Relaxed point defects in Nb2Be3Si (Fmmm)

Each is one defect in a periodic cell, named by the atoms that it adds and removes. Nearby atoms may have rearranged, and its site needn't be the most stable one. Unless it was free, the lattice is the bulk crystal's, which may come from another functional.

One interstitial S atom (Be36Nb24SSi12), relaxed in r2SCAN with the lattice free:
73
Lattice="6.6147 -7.2125 0 6.6184 3.6097 -6.2217 13.2367 7.2194 0" pbc="T T T"
Nb 14.899 3.652 -6.214
Nb 14.881 7.173 -6.214
S 11.579 -1.804 -5.37
Be 13.622 -1.833 -5.181
Be 16.516 -1.748 -5.215
Be 9.885 1.774 -5.229
Be 16.557 1.768 -5.202
Be 19.838 1.844 -5.202
Be 13.287 1.904 -5.232
Be 13.213 5.36 -5.219
Be 19.879 5.36 -5.215
Be 22.773 5.445 -5.181
Be 16.567 5.465 -5.219
Be 16.493 8.92 -5.232
Be 19.895 9.05 -5.229
Be 9.87 0.035 -4.198
Be 16.542 0.008 -4.206
Be 6.673 3.57 -4.198
Si 9.927 3.609 -4.157
Be 13.236 3.623 -4.211
Si 16.564 3.623 -4.159
Be 19.853 3.604 -4.206
Si 13.216 7.202 -4.159
Be 16.544 7.201 -4.211
Si 19.853 7.215 -4.157
Si 13.314 0.08 -4.133
Si 23.081 3.532 -4.133
Nb 8.271 -1.796 -3.087
Nb 14.887 -1.812 -3.087
Nb 4.962 1.803 -3.126
Nb 8.272 1.803 -3.088
Nb 11.581 1.802 -3.126
Nb 14.906 1.839 -3.107
Nb 18.197 1.806 -3.11
Nb 21.489 1.772 -3.107
Nb 11.573 5.409 -3.087
Nb 14.89 5.412 -3.147
Nb 18.206 5.416 -3.087
Nb 11.579 -1.804 -2.972
Si 6.63 -3.601 -2.07
Si 3.316 0.012 -2.085
Si 9.919 0.013 -2.053
Si 16.528 -0.006 -2.07
Si 6.624 3.592 -2.053
Si 13.228 3.593 -2.085
Be 9.919 -3.604 -2.001
Be 6.614 0.023 -2.021
Be 13.239 -0.003 -2.001
Be 9.929 3.582 -2.021
Be 16.543 3.631 -2.021
Be 13.237 7.194 -2.021
Be 6.615 -5.471 -1
Be 9.919 -5.361 -1.006
Be 9.907 -1.842 -0.985
Be 13.251 -1.766 -0.985
Be 6.686 -1.71 -1.03
Be 6.606 1.75 -1.001
Be 13.238 1.753 -1.006
Be 9.937 1.855 -1.001
Be 16.542 1.863 -1
Be 9.857 5.315 -1.03
Be 13.314 5.423 -1.037
Be 16.466 5.402 -1.037
Nb 4.972 -3.31 -0.1
Nb 18.186 -0.298 -0.1
Nb 8.286 -3.573 -0.007
Nb 11.566 -3.6 -0.009
Nb 1.662 -0.017 -0.025
Nb 4.962 -0.016 -0.007
Nb 11.591 -0.007 -0.009
Nb 14.872 -0.034 -0.007
Nb 11.582 3.621 -0.007
Nb 14.881 3.622 -0.025
